Relaxed structures: Fm-3m LaS(100) on R-3m RbDyS2(0001)

5 cells of LaS(100) on 6 of RbDyS2(0001), with [011] along [11-20]; the film is strained by +1.3% and −2.6% in the plane and +0.4% along its normal. The learned potential PET-MAD placed the film on the substrate, for up to three pairs of terminations. DFT then relaxed up to 6 Å on each side of the interface, with the rest of the substrate held and the rest of the film rigid, and the same atoms of each slab alone.

The interface (18 Dy, 20 La, 18 Rb and 56 S atoms), relaxed in r2SCAN+rVV10:
112
Lattice="-2.0206 3.4999 0 -18.1858 -10.4996 0 0 0 48" pbc="T T F"
Rb -16.191 -7.015 6.583
Rb -10.129 -3.515 6.583
Rb -4.067 -0.015 6.583
S -14.155 -8.171 8.633
S -8.094 -4.671 8.633
S -2.032 -1.171 8.633
S -18.183 -8.162 8.658
S -12.121 -4.662 8.658
S -6.06 -1.163 8.658
Dy -16.188 -9.344 10.136
Dy -14.133 -5.827 10.094
Dy -10.126 -5.844 10.136
Dy -8.071 -2.327 10.094
Dy -4.064 -2.344 10.136
Dy -2.009 1.172 10.094
S -16.154 -6.99 11.603
S -12.141 -7.006 11.602
S -10.092 -3.49 11.603
S -6.079 -3.507 11.602
S -4.03 0.01 11.603
S -0.017 -0.007 11.602
Rb -18.186 -8.166 13.912
Rb -14.144 -8.166 13.912
Rb -12.124 -4.666 13.912
Rb -8.083 -4.666 13.912
Rb -6.062 -1.167 13.912
Rb -2.021 -1.167 13.912
S -16.165 -9.333 16.245
S -14.144 -5.833 16.245
S -10.103 -5.833 16.245
S -8.083 -2.333 16.245
S -4.041 -2.333 16.245
S -2.021 1.167 16.245
Dy -16.165 -7 17.717
Dy -12.124 -7 17.717
Dy -10.103 -3.5 17.717
Dy -6.062 -3.5 17.717
Dy -4.041 0 17.717
Dy 0 0 17.717
S -18.186 -8.166 19.188
S -14.144 -8.166 19.188
S -12.124 -4.666 19.188
S -8.083 -4.666 19.188
S -6.062 -1.167 19.188
S -2.021 -1.167 19.188
Rb -16.165 -9.333 21.521
Rb -14.144 -5.833 21.521
Rb -10.103 -5.833 21.521
Rb -8.083 -2.333 21.521
Rb -4.041 -2.333 21.521
Rb -2.021 1.167 21.521
S -18.176 -10.491 23.861
S -16.177 -7.004 23.867
S -12.105 -6.985 23.879
S -10.116 -3.504 23.871
S -6.054 -3.491 23.853
S -4.052 -0.003 23.856
Dy -14.127 -8.153 25.325
Dy -8.064 -4.652 25.324
Dy -6.081 -1.173 25.337
Dy -2.003 -1.153 25.322
Dy -18.213 -8.179 25.358
Dy -12.139 -4.671 25.378
S -16.171 -9.333 26.817
S -14.148 -5.832 26.809
S -10.088 -5.818 26.843
S -8.073 -2.324 26.797
S -4.048 -2.331 26.806
S -2.033 1.163 26.802
Rb -16.157 -6.989 28.821
Rb -10.039 -3.451 28.848
Rb -4.074 -0.008 28.824
S -16.062 -6.846 32.302
S -12.416 -4.741 32.331
S -8.801 -2.655 32.294
S -5.141 -0.542 32.291
S -1.52 1.55 32.337
La -16.89 -9.657 32.538
La -13.213 -7.535 32.525
La -5.963 -3.35 32.492
La -9.607 -5.454 32.593
La -2.307 -1.239 32.586
La -16.061 -6.845 35.329
La -12.426 -4.746 35.348
S -5.959 -3.346 35.332
La -8.784 -2.644 35.33
La -5.155 -0.549 35.328
La -1.513 1.554 35.35
S -16.868 -9.644 35.357
S -13.235 -7.546 35.35
S -9.593 -5.444 35.386
S -2.325 -1.248 35.382
La -16.869 -9.646 38.276
La -13.232 -7.546 38.276
S -16.064 -6.845 38.268
La -9.595 -5.446 38.276
S -12.427 -4.745 38.268
La -5.958 -3.346 38.276
S -8.79 -2.645 38.268
La -2.321 -1.246 38.276
S -5.153 -0.545 38.268
S -1.516 1.555 38.268
La -16.063 -6.847 41.081
La -12.426 -4.747 41.081
La -8.789 -2.647 41.081
La -5.152 -0.547 41.081
La -1.515 1.553 41.081
S -16.872 -9.646 41.332
S -13.235 -7.546 41.332
S -9.598 -5.446 41.332
S -5.96 -3.346 41.332
S -2.323 -1.246 41.332

The strained slab of Fm-3m LaS(100) alone (20 La and 20 S atoms), relaxed in r2SCAN+rVV10:
40
Lattice="-2.0206 3.4999 0 -18.1858 -10.4996 0 0 0 22.4" pbc="T T F"
S -16.061 -6.845 6.691
S -12.424 -4.745 6.691
S -8.786 -2.645 6.691
S -5.149 -0.545 6.691
S -1.512 1.554 6.691
La -16.869 -9.645 6.949
La -13.232 -7.545 6.949
La -9.595 -5.445 6.949
La -5.958 -3.345 6.949
La -2.321 -1.246 6.949
La -16.061 -6.846 9.727
La -12.424 -4.746 9.726
La -8.787 -2.646 9.727
La -5.149 -0.546 9.727
La -1.512 1.554 9.726
S -16.868 -9.646 9.756
S -13.231 -7.546 9.756
S -9.594 -5.446 9.756
S -5.957 -3.346 9.756
S -2.319 -1.246 9.756
La -16.866 -9.647 12.664
La -13.229 -7.547 12.664
S -16.061 -6.846 12.656
La -9.592 -5.448 12.664
S -12.424 -4.746 12.656
La -5.955 -3.348 12.664
S -8.787 -2.646 12.656
La -2.318 -1.248 12.664
S -5.15 -0.547 12.656
S -1.513 1.553 12.656
La -16.061 -6.848 15.469
La -12.423 -4.749 15.469
La -8.786 -2.649 15.469
La -5.149 -0.549 15.469
La -1.512 1.551 15.469
S -16.869 -9.647 15.72
S -13.232 -7.547 15.72
S -9.595 -5.448 15.72
S -5.958 -3.348 15.72
S -2.321 -1.248 15.72
